Relaxed structures: GaAs0.75Sb0.25/Al0.25Ga0.75As on GaAs0.75P0.25(001)

Each layer is strained to the substrate's lattice, and an alloy is one quasirandom cell.

Bulk GaAs0.75Sb0.25, strained in its (001) plane (12 As, 16 Ga and 4 Sb atoms), relaxed in r2SCAN+rVV10:
32
Lattice="7.9154 0 0 0 7.9154 0 0 0 11.8242" pbc="T T T"
Ga 0.02 0.015 0.748
Ga 0.099 3.945 0.66
Ga 3.855 3.959 0.683
Ga 3.939 0.001 0.764
As 1.967 0.015 2.194
As 5.952 0.025 2.196
As 1.962 3.937 2.187
Sb 5.949 3.946 2.192
Ga 1.975 1.974 3.648
Ga 1.908 5.934 3.565
Ga 6.036 6.031 3.691
Ga 5.936 1.9 3.771
As 0.046 1.963 5.145
As 3.908 1.961 5.15
As 0.063 5.951 5.14
Sb 3.924 5.947 5.151
Ga 0.099 0 6.59
Ga 0.083 3.956 6.571
Ga 3.851 0.087 6.678
Ga 3.869 3.864 6.659
As 1.953 0.015 8.149
As 1.956 3.943 8.146
Sb 5.952 0.014 8.157
Sb 5.954 3.941 8.16
Ga 1.96 1.965 9.597
Ga 1.976 5.952 9.58
Ga 5.948 1.977 9.8
Ga 5.932 5.936 9.773
As 0.055 1.96 11.112
As 3.901 1.962 11.111
As 0.05 5.956 11.11
As 3.902 5.955 11.11

Bulk Al0.25Ga0.75As, strained in its (001) plane (4 Al, 16 As and 12 Ga atoms), relaxed in r2SCAN+rVV10:
32
Lattice="7.9154 0 0 0 7.9154 0 0 0 11.4103" pbc="T T T"
Al 0 0.001 0.712
Ga 3.961 0 0.714
Ga 3.96 3.958 0.712
Ga 7.914 3.958 0.71
As 1.977 0 2.139
As 1.979 3.958 2.139
As 5.937 3.959 2.142
As 5.939 7.914 2.142
Al 1.98 1.978 3.563
Ga 5.935 1.979 3.57
Al 1.98 5.937 3.563
Ga 5.935 5.936 3.57
As 0.002 1.979 4.993
As 3.955 1.98 4.995
As 0.001 5.936 4.991
As 3.956 5.935 4.993
Ga 3.961 3.959 6.42
Ga 7.912 3.959 6.42
Ga 3.961 7.914 6.42
Ga 7.912 7.914 6.42
As 1.979 0.002 7.844
As 5.936 0 7.848
As 1.98 3.956 7.842
As 5.935 3.957 7.846
Al 1.978 1.981 9.27
Ga 5.936 1.98 9.272
Ga 1.979 5.935 9.267
Ga 5.937 5.935 9.269
As 0 1.977 10.696
As 3.957 1.979 10.696
As 3.959 5.936 10.695
As 7.914 5.939 10.695

A superlattice of the two layers (7 Al, 42 As, 41 Ga and 6 Sb atoms), relaxed in r2SCAN:
96
Lattice="7.9154 0 0 0 7.9154 0 0 0 34.8585" pbc="T T T"
Ga 0.066 3.934 0.663
Ga 3.886 3.959 0.705
Ga 3.969 0.003 0.794
Ga 7.906 0.029 0.757
As 1.962 0.02 2.184
As 5.958 0.03 2.241
As 1.956 3.933 2.17
Sb 5.954 3.943 2.236
Ga 1.907 5.933 3.559
Ga 1.973 1.976 3.65
Ga 6.043 6.033 3.719
Ga 5.937 1.9 3.807
As 0.054 1.963 5.164
As 3.899 1.96 5.165
Sb 3.918 5.946 5.158
As 0.074 5.951 5.153
Ga 0.085 3.957 6.586
Ga 0.101 7.915 6.606
Ga 3.846 0.084 6.689
Ga 3.865 3.864 6.671
As 1.953 0.014 8.164
Sb 5.949 0.013 8.169
As 1.956 3.944 8.159
Sb 5.952 3.941 8.173
Ga 1.961 1.965 9.606
Ga 1.975 5.951 9.591
Ga 5.949 1.976 9.815
Ga 5.93 5.936 9.791
As 0.061 1.96 11.122
As 3.896 1.962 11.124
As 0.054 5.955 11.124
As 3.894 5.954 11.125
Ga 0.106 3.943 12.499
Ga 3.844 3.959 12.522
Ga 0.028 0.016 12.584
Ga 3.929 0 12.601
As 5.952 0.027 14.009
As 1.96 3.935 14.047
Sb 5.946 3.943 14.008
As 1.964 0.016 14.055
Ga 1.896 5.932 15.432
Ga 1.977 1.974 15.525
Ga 6.041 6.032 15.49
Ga 5.934 1.898 15.581
As 0.011 1.957 16.983
As 3.944 1.956 16.997
Sb 3.953 5.95 16.976
As 0.024 5.958 16.984
Al 0.02 0.005 18.439
Ga 7.911 3.951 18.402
Ga 3.938 0.078 18.526
Ga 3.964 3.871 18.488
As 1.952 0.017 19.924
As 5.959 0.017 19.887
As 1.958 3.94 19.878
As 5.958 3.937 19.883
Al 1.961 1.988 21.338
Ga 5.961 1.978 21.339
Al 1.977 5.927 21.305
Ga 5.938 5.935 21.303
As 3.96 1.983 22.74
As 0 5.933 22.738
As 3.958 5.933 22.731
As 0.004 1.982 22.78
Ga 3.964 3.961 24.169
Ga 7.911 3.968 24.185
Ga 3.963 7.912 24.166
Ga 7.913 7.905 24.181
As 1.983 0 25.601
As 1.985 3.958 25.599
As 5.933 3.961 25.602
As 5.934 7.912 25.604
Al 1.979 1.982 27.027
Ga 5.936 1.983 27.027
Ga 1.982 5.934 27.025
Ga 5.936 5.933 27.027
As 0 1.981 28.453
As 3.958 1.983 28.454
As 3.961 5.933 28.452
As 7.914 5.936 28.453
Al 7.909 0.001 29.874
Ga 0 3.96 29.887
Ga 3.96 3.961 29.886
Ga 3.97 7.912 29.871
As 1.983 3.963 31.322
As 5.934 3.963 31.321
As 1.981 7.912 31.275
As 5.937 7.91 31.313
Al 1.993 1.955 32.71
Ga 5.925 1.977 32.739
Al 1.981 5.962 32.727
Ga 5.934 5.939 32.759
As 0.015 1.955 34.12
As 3.946 1.958 34.171
As 0.014 5.962 34.17
As 3.943 5.961 34.177
